Relaxed structures: Im-3m Ta(110) on Pm-3m MgAg(110)

2 cells of Ta(110) on 1 of MgAg(110), with [001] along [001]; the film is strained by −0.2% and −0.2% in the plane and +0.3% along its normal. The learned potential PET-MAD placed the film on the substrate, for up to three pairs of terminations. DFT then relaxed up to 6 Å on each side of the interface, with the rest of the substrate held and the rest of the film rigid, and the same atoms of each slab alone.

The interface (5 Ag, 5 Mg and 10 Ta atoms), relaxed in r2SCAN+rVV10:
20
Lattice="3.2858 0 0 0 4.6468 0 0 0 34.56" pbc="T T F"
Mg 0.001 0.001 6.819
Ag 1.644 2.325 7.035
Ag 1.643 4.645 9.176
Mg 0.001 2.321 9.251
Mg 0 0 11.515
Ag 1.643 2.323 11.515
Ag 1.643 4.646 13.831
Mg 0 2.323 13.859
Mg 0 0.004 16.129
Ag 1.643 2.328 16.224
Ta 0 2.33 18.573
Ta 1.643 0.007 18.655
Ta 0 0.008 20.894
Ta 1.643 2.331 20.873
Ta 1.642 0.008 23.174
Ta 3.285 2.332 23.174
Ta 3.284 0.01 25.543
Ta 1.641 2.333 25.543
Ta 1.638 0.008 27.755
Ta 3.281 2.332 27.755

The slab of Pm-3m MgAg(110) alone (5 Ag and 5 Mg atoms), relaxed in r2SCAN+rVV10:
10
Lattice="3.2858 0 0 0 4.6468 0 0 0 23.04" pbc="T T F"
Mg 0.001 0.001 6.815
Ag 1.644 2.325 7.032
Mg 0.001 2.321 9.247
Ag 1.643 4.645 9.172
Mg 0 0 11.511
Ag 1.643 2.323 11.511
Mg 0 2.326 13.819
Ag 1.643 0.003 13.867
Ag 1.642 2.329 16.046
Mg 0 0.005 16.274

The strained slab of Im-3m Ta(110) alone (10 Ta atoms), relaxed in r2SCAN+rVV10:
10
Lattice="3.2858 0 0 0 4.6468 0 0 0 22.4" pbc="T T F"
Ta 1.642 0.012 6.66
Ta 3.285 2.336 6.659
Ta 3.285 0.012 8.892
Ta 1.642 2.335 8.892
Ta 1.642 0.011 11.201
Ta 3.285 2.335 11.201
Ta 3.284 0.013 13.569
Ta 1.641 2.336 13.569
Ta 1.638 0.011 15.782
Ta 3.281 2.335 15.782
